Relaxed surfaces of LaPd5 (P6/mmm)

Miller indices refer to the conventional cell with roughly a = 5.3 Å, c = 4.4 Å. A slab's termination, or an adsorbate's site, needn't be the most stable one. Unless it was free, the lattice is the bulk crystal's, which may come from another functional.

A (10-12) slab (12 La and 60 Pd atoms), relaxed in r2SCAN:
72
Lattice="10.2807 0 0 0 10.6928 0 0 0 27.7066" pbc="T T F"
Pd 5.365 0 8.135
La 0.425 0 8.392
Pd 8.552 2.652 8.643
Pd 8.552 8.041 8.643
Pd 3.06 1.326 8.785
Pd 3.06 9.367 8.785
Pd 7.928 0 8.917
Pd 3.052 4.023 8.927
Pd 3.052 6.67 8.927
Pd 7.433 5.346 9.21
Pd 0.922 2.617 9.734
Pd 0.922 8.076 9.734
La 6.069 2.574 9.929
La 6.069 8.119 9.929
Pd 4.879 5.346 10.373
Pd 4.538 0 10.635
Pd 9.166 4.014 10.835
Pd 9.166 6.679 10.835
Pd 9.212 1.333 10.925
Pd 9.212 9.36 10.925
Pd 3.275 2.626 11.187
Pd 3.275 8.067 11.187
La 1.964 5.346 11.626
Pd 7.033 0 11.69
Pd 7.125 5.346 11.909
La 1.899 0 12.026
Pd 0.569 2.784 12.519
Pd 0.569 7.909 12.519
Pd 4.969 4.011 12.764
Pd 4.969 6.682 12.764
Pd 5.025 1.346 12.892
Pd 5.025 9.346 12.892
Pd 9.571 5.346 13.157
Pd 9.316 0 13.266
Pd 2.909 2.663 13.853
La 8.05 2.748 13.853
La 8.05 7.945 13.853
Pd 2.909 8.03 13.853
Pd 6.784 0 14.44
Pd 6.529 5.346 14.55
Pd 0.794 1.346 14.815
Pd 0.794 9.346 14.815
Pd 0.85 4.011 14.942
Pd 0.85 6.682 14.942
Pd 5.25 2.784 15.188
Pd 5.25 7.909 15.188
La 3.92 0 15.681
Pd 8.974 5.346 15.798
Pd 9.066 0 16.017
La 3.855 5.346 16.08
Pd 2.544 2.626 16.52
Pd 2.544 8.067 16.52
Pd 6.888 1.333 16.782
Pd 6.888 9.36 16.782
Pd 6.933 4.014 16.872
Pd 6.933 6.679 16.872
Pd 1.281 0 17.071
Pd 0.94 5.346 17.333
La 10.031 2.574 17.778
La 10.031 8.119 17.778
Pd 4.896 2.617 17.973
Pd 4.896 8.076 17.973
Pd 8.666 5.346 18.497
Pd 8.171 0 18.79
Pd 2.767 4.023 18.78
Pd 2.767 6.67 18.78
Pd 2.759 1.326 18.921
Pd 2.759 9.367 18.921
Pd 7.547 2.652 19.064
Pd 7.547 8.041 19.064
La 5.393 0 19.315
Pd 0.453 0 19.572
